Relaxed surfaces of ReN2BeOH (R3m)

Miller indices refer to the conventional cell with roughly a = 2.8 Å, c = 21.9 Å. A slab's termination, or an adsorbate's site, needn't be the most stable one. Unless it was free, the lattice is the bulk crystal's, which may come from another functional.

A (0001) slab (4 Be, 4 H, 8 N, 4 O and 4 Re atoms), relaxed in r2SCAN+rVV10 with the first 10 atoms held:
24
Lattice="2.7842 0 0 0 4.8225 0 0 0 28.9127" pbc="T T F"
Be 1.392 0.804 12.637
Be 0 3.215 12.637
O 0 0 13.069
O 1.392 2.411 13.069
H 0 0 14.456
H 1.392 2.411 14.456
N 0 0 15.603
N 1.392 2.411 15.603
Re 1.392 0.804 16.835
Re 0 3.215 16.835
H 1.392 0.821 7.423
N 1.392 0.805 8.435
N 0 3.216 8.432
Re 0 1.633 9.657
Re 1.392 4 9.661
N 1.392 0.813 10.878
N 0 3.211 10.911
N 0 0.006 18.07
N 1.392 2.406 18.071
Be 1.392 2.525 19.755
Be 0 4.703 19.802
O 1.392 4.017 20.241
O 0 1.632 20.28
H 0 1.661 21.245

A (11-20) slab (8 Be, 8 H, 16 N, 8 O and 8 Re atoms), relaxed in r2SCAN+rVV10 with the first 24 atoms held:
48
Lattice="4.8225 0 0 1.6075 7.1964 0 0 0 24.2649" pbc="T T F"
N 1.607 1.148 10.044
Be 1.607 2.91 10.044
O 3.215 3.341 10.044
H 3.215 4.729 10.044
N 3.215 5.875 10.044
Re 1.607 7.107 10.044
N 4.019 1.148 11.436
Be 4.019 2.91 11.436
O 0.804 3.341 11.436
H 5.626 4.729 11.436
N 5.626 5.875 11.436
Re 4.019 7.107 11.436
N 1.607 1.148 12.828
Be 1.607 2.91 12.828
O 3.215 3.341 12.828
H 3.215 4.729 12.828
N 3.215 5.875 12.828
Re 1.607 7.107 12.828
N 4.019 1.148 14.221
Be 4.019 2.91 14.221
O 0.804 3.341 14.221
H 5.626 4.729 14.221
N 5.626 5.875 14.221
Re 4.019 7.107 14.221
N 1.509 1.205 7.212
N 3.125 5.928 7.177
H 3.184 4.286 7.267
Re 1.779 7.112 7.299
O 3.16 3.297 7.398
Be 1.739 2.742 7.65
N 4.02 1.133 8.639
N 5.625 5.904 8.628
Re 4.058 7.117 8.561
Be 4.043 2.878 8.716
O 0.781 3.332 8.702
H 5.633 4.827 8.656
Be 1.632 2.878 15.549
N 1.609 1.133 15.626
O 3.192 3.332 15.563
H 3.222 4.827 15.608
N 3.214 5.904 15.637
Re 1.647 7.117 15.704
Be 4.151 2.742 16.615
O 0.749 3.297 16.867
H 5.596 4.286 16.998
Re 4.191 7.112 16.966
N 3.92 1.205 17.053
N 5.536 5.928 17.088

A (0001) slab (2 Be, 2 H, 4 N, 2 O and 2 Re atoms), relaxed in r2SCAN+rVV10 with the first 4 atoms held:
12
Lattice="2.7842 0 0 -1.3921 2.4112 0 0 0 27.525" pbc="T T F"
Be 1.392 0.804 12.637
O 0 0 13.069
H 0 0 14.456
N 0 0 15.603
H 1.392 0.804 7.379
N 1.392 0.804 8.398
Re 0 1.607 9.627
N 1.392 0.804 10.847
Re 1.392 0.804 16.844
N 0 0 18.049
Be 0 0 20.136
O 0 1.607 20.27

A (1 0 -1 10) slab (14 Be, 14 H, 28 N, 14 O and 14 Re atoms), relaxed in r2SCAN+rVV10 with the first 34 atoms held:
84
Lattice="5.5685 0 0 0 10.7883 0 0 0 25.7789" pbc="T T F"
N 1.392 1.365 11
N 4.176 1.365 11
N 0 8.709 11.231
N 2.784 8.709 11.231
Be 0 4.336 11.296
Be 2.784 4.336 11.296
Re 0 10.729 11.386
Re 2.784 10.729 11.386
O 1.392 5.223 11.511
O 4.176 5.223 11.511
H 0 7.945 12.085
H 2.784 7.945 12.085
N 0 3.161 12.608
N 2.784 3.161 12.608
N 1.392 10.506 12.84
N 4.176 10.506 12.84
Be 1.392 6.133 12.904
Be 4.176 6.133 12.904
Re 1.392 1.737 12.994
Re 4.176 1.737 12.994
O 0 7.019 13.119
O 2.784 7.019 13.119
H 1.392 9.741 13.694
H 4.176 9.741 13.694
N 1.392 4.958 14.217
N 4.176 4.958 14.217
N 0 1.514 14.448
N 2.784 1.514 14.448
Be 0 7.929 14.513
Be 2.784 7.929 14.513
Re 0 3.533 14.602
Re 2.784 3.533 14.602
O 1.392 8.815 14.728
O 4.176 8.815 14.728
H 0.998 5.417 6.299
H 3.802 5.423 6.343
N 0.262 5.904 6.801
N 3.109 5.934 6.879
H 4.181 2.359 7.61
N 4.226 8.491 7.728
N 1.424 8.607 7.708
Re 2.757 7.145 8.074
Re 0.136 7.153 8.054
O 4.178 1.57 8.168
O 1.392 1.679 8.35
Be 0.073 0.936 8.475
Be 2.712 0.938 8.473
N 2.796 10.359 9.371
N 5.559 10.358 9.375
N 4.229 6.863 9.465
N 1.418 6.846 9.55
Be 1.392 2.713 9.702
Re 4.179 8.915 9.742
Re 1.398 8.93 9.754
Be 4.176 2.783 9.984
O 0.002 3.445 9.962
O 2.782 3.445 9.962
H 4.212 6.167 10.284
H 1.397 5.897 10.694
H 0.019 0.772 15.169
H 2.766 0.775 15.173
N 2.791 6.794 15.829
N 5.556 6.779 15.838
Be 4.178 9.755 15.962
N 1.393 3.318 16.062
N 4.173 3.323 16.066
Re 1.399 5.334 16.202
Re 4.167 5.334 16.229
Be 1.394 9.545 16.202
O 2.814 10.349 16.43
O 5.542 10.349 16.428
H 1.401 2.256 17.23
H 4.169 2.274 17.252
Be 2.793 0.715 17.448
Be 5.562 0.717 17.442
N 1.389 8.421 17.598
O 1.393 1.357 17.744
N 0.008 5.154 17.702
N 2.757 5.207 17.711
O 4.178 1.378 17.767
Re 2.778 7.132 17.781
Re 5.555 7.16 17.796
H 0.075 4.477 18.455
N 4.189 7.575 18.971

A (10-17) slab (12 Be, 12 H, 24 N, 12 O and 12 Re atoms), relaxed in r2SCAN+rVV10 with the first 26 atoms held:
72
Lattice="5.5685 0 0 -1.3921 9.1346 0 0 0 25.9175" pbc="T T F"
H 1.392 6.2 11.059
H 4.176 6.2 11.059
Be 0 4.272 11.546
Be 2.784 4.272 11.546
O 1.392 5.107 11.914
O 4.176 5.107 11.914
N 0 8.589 12.253
N 2.784 8.589 12.253
N 0 2.885 12.631
N 2.784 2.885 12.631
Re 1.392 1.415 12.76
Re 4.176 1.415 12.76
H 0 7.686 12.959
H 2.784 7.686 12.959
Be 1.392 5.758 13.446
Be 4.176 5.758 13.446
O 0 6.592 13.814
O 2.784 6.592 13.814
N 0 0.939 14.152
N 2.784 0.939 14.152
N 1.392 4.37 14.531
N 4.176 4.37 14.531
Re 0 2.9 14.66
Re 2.784 2.9 14.66
H 0 0.036 14.858
H 2.784 0.036 14.858
H -0.883 6.293 6.734
H 1.908 5.606 7.318
N -0.188 6.631 7.389
H 4.155 2.975 7.625
N 2.601 6.239 7.7
O 4.157 2.071 7.963
Be 0.049 1.415 8.214
Be 2.694 1.413 8.213
O 1.373 2.163 8.189
N 1.371 8.998 8.736
N 4.139 8.997 8.738
Re -0.039 7.546 8.876
Re 2.745 7.499 8.912
Be 1.387 2.941 9.72
Be 4.173 2.96 10.012
O -0.008 3.62 10.072
O 2.785 3.615 10.073
N 1.36 7.051 10.285
N 4.159 7.05 10.286
N 1.395 1.39 10.731
N 4.18 1.389 10.716
Re 1.391 9.05 10.851
Re 4.181 9.048 10.852
Be 0.008 7.207 15.315
Be 2.775 7.215 15.313
O 1.389 7.994 15.702
O 4.18 8.013 15.674
N 1.396 2.439 16.051
N 4.17 2.442 16.056
N -0.013 5.851 16.448
N 2.792 5.877 16.432
Re 1.401 4.381 16.55
Re 4.164 4.377 16.579
Be 4.178 8.853 16.987
H 1.45 1.163 17.109
H 4.121 1.163 17.106
Be 1.393 8.609 17.227
O 1.384 0.24 17.496
O 4.187 0.237 17.491
N 0.009 3.964 18.007
N 2.754 4.015 18.026
Re 0.009 5.941 18.417
Re 2.782 5.901 18.404
N 1.391 7.208 18.427
H 0.077 3.177 18.645
N 4.199 6.154 19.627
